Relaxed crystal structures

MgGeBr4 (R-3m), relaxed in rev-vdW-DF2:
{"group": "R-3m", "cell": {"a": 3.921, "c": 38.019}, "sites": [["Mg", "3a", 0, 0, 0], ["Ge", "3b", 0, 0, 0.5], ["Br", "6c", 0, 0, 0.2107], ["Br", "6c", 0, 0, 0.3723]]}

GeI2 (R-3m), relaxed in rev-vdW-DF2:
{"group": "R-3m", "cell": {"a": 4.237, "c": 41.405}, "sites": [["Ge", "3a", 0, 0, 0], ["Ge", "3b", 0, 0, 0.5], ["I", "6c", 0, 0, 0.2094], ["I", "6c", 0, 0, 0.376]]}

Cs2S (R-3m), relaxed in rev-vdW-DF2:
{"group": "R-3m", "cell": {"a": 5.555, "c": 28.345}, "sites": [["S", "3a", 0, 0, 0], ["S", "3b", 0, 0, 0.5], ["Cs", "6c", 0, 0, 0.2126], ["Cs", "6c", 0, 0, 0.376]]}

SnI2 (R-3m), relaxed in rev-vdW-DF2:
{"group": "R-3m", "cell": {"a": 4.486, "c": 42.21}, "sites": [["Sn", "3a", 0, 0, 0], ["Sn", "3b", 0, 0, 0.5], ["I", "6c", 0, 0, 0.2113], ["I", "6c", 0, 0, 0.3779]]}

CsRbO (R-3m), relaxed in rev-vdW-DF2:
{"group": "R-3m", "cell": {"a": 4.172, "c": 37.457}, "sites": [["O", "3a", 0, 0, 0], ["O", "3b", 0, 0, 0.5], ["Rb", "6c", 0, 0, 0.2017], ["Cs", "6c", 0, 0, 0.3739]]}

Cs2BaKrO2 (R-3m), relaxed in rev-vdW-DF2:
{"group": "R-3m", "cell": {"a": 3.997, "c": 39.896}, "sites": [["Ba", "3a", 0, 0, 0], ["Kr", "3b", 0, 0, 0.5], ["Cs", "6c", 0, 0, 0.2543], ["O", "6c", 0, 0, 0.372]]}

ArTl2BaO2 (R-3m), relaxed in rev-vdW-DF2:
{"group": "R-3m", "cell": {"a": 3.765, "c": 39.36}, "sites": [["Ba", "3a", 0, 0, 0], ["Ar", "3b", 0, 0, 0.5], ["Tl", "6c", 0, 0, 0.2556], ["O", "6c", 0, 0, 0.3729]]}

ArTl2ThN2 (R-3m), relaxed in r2SCAN+rVV10:
{"group": "R-3m", "cell": {"a": 3.675, "c": 38.239}, "sites": [["Th", "3a", 0, 0, 0], ["Ar", "3b", 0, 0, 0.5], ["Tl", "6c", 0, 0, 0.2559], ["N", "6c", 0, 0, 0.3652]]}

Tl2BaXeSe2 (R-3m), relaxed in r2SCAN+rVV10:
{"group": "R-3m", "cell": {"a": 4.485, "c": 41.252}, "sites": [["Ba", "3a", 0, 0, 0], ["Xe", "3b", 0, 0, 0.5], ["Tl", "6c", 0, 0, 0.2457], ["Se", "6c", 0, 0, 0.3808]]}

Tl2CaXeSe2 (R-3m), relaxed in r2SCAN+rVV10:
{"group": "R-3m", "cell": {"a": 4.2, "c": 41.634}, "sites": [["Ca", "3a", 0, 0, 0], ["Xe", "3b", 0, 0, 0.5], ["Tl", "6c", 0, 0, 0.2497], ["Se", "6c", 0, 0, 0.3738]]}

Tl2SrXeSe2 (R-3m), relaxed in rev-vdW-DF2:
{"group": "R-3m", "cell": {"a": 4.366, "c": 41.926}, "sites": [["Sr", "3a", 0, 0, 0], ["Xe", "3b", 0, 0, 0.5], ["Tl", "6c", 0, 0, 0.2489], ["Se", "6c", 0, 0, 0.3763]]}

Tl2SrXeS2 (R-3m), relaxed in r2SCAN+rVV10:
{"group": "R-3m", "cell": {"a": 4.178, "c": 41.333}, "sites": [["Sr", "3a", 0, 0, 0], ["Xe", "3b", 0, 0, 0.5], ["Tl", "6c", 0, 0, 0.2504], ["S", "6c", 0, 0, 0.3754]]}

Tl2SrXeS2 (R-3m), relaxed in rev-vdW-DF2:
{"group": "R-3m", "cell": {"a": 4.208, "c": 41.688}, "sites": [["Sr", "3a", 0, 0, 0], ["Xe", "3b", 0, 0, 0.5], ["Tl", "6c", 0, 0, 0.2514], ["S", "6c", 0, 0, 0.3745]]}

Tl2SrXeS2 (P-3m1), relaxed in rev-vdW-DF2:
{"group": "P-3m1", "cell": {"a": 4.23, "c": 26.979}, "sites": [["Tl", "2d", "1/3", "2/3", 0.051], ["S", "2c", 0, 0, 0.1128], ["Sr", "2d", "2/3", "1/3", 0.1762], ["S", "2d", "1/3", "2/3", 0.2395], ["Tl", "2c", 0, 0, 0.3021], ["Xe", "2d", "1/3", "2/3", 0.4331]]}

Tl2SrXeS2 (P3m1), relaxed in rev-vdW-DF2:
{"group": "P3m1", "cell": {"a": 4.233, "c": 26.945}, "sites": [["Tl", "1b", "1/3", "2/3", 0], ["S", "1a", 0, 0, 0.0616], ["Tl", "1c", "2/3", "1/3", 0.1223], ["Tl", "1b", "1/3", "2/3", 0.2236], ["S", "1a", 0, 0, 0.2855], ["Sr", "1c", "2/3", "1/3", 0.3487], ["S", "1b", "1/3", "2/3", 0.4133], ["Sr", "1a", 0, 0, 0.4779], ["S", "1c", "2/3", "1/3", 0.5412], ["Tl", "1b", "1/3", "2/3", 0.6039], ["Xe", "1c", "2/3", "1/3", 0.7348], ["Xe", "1a", 0, 0, 0.8688]]}
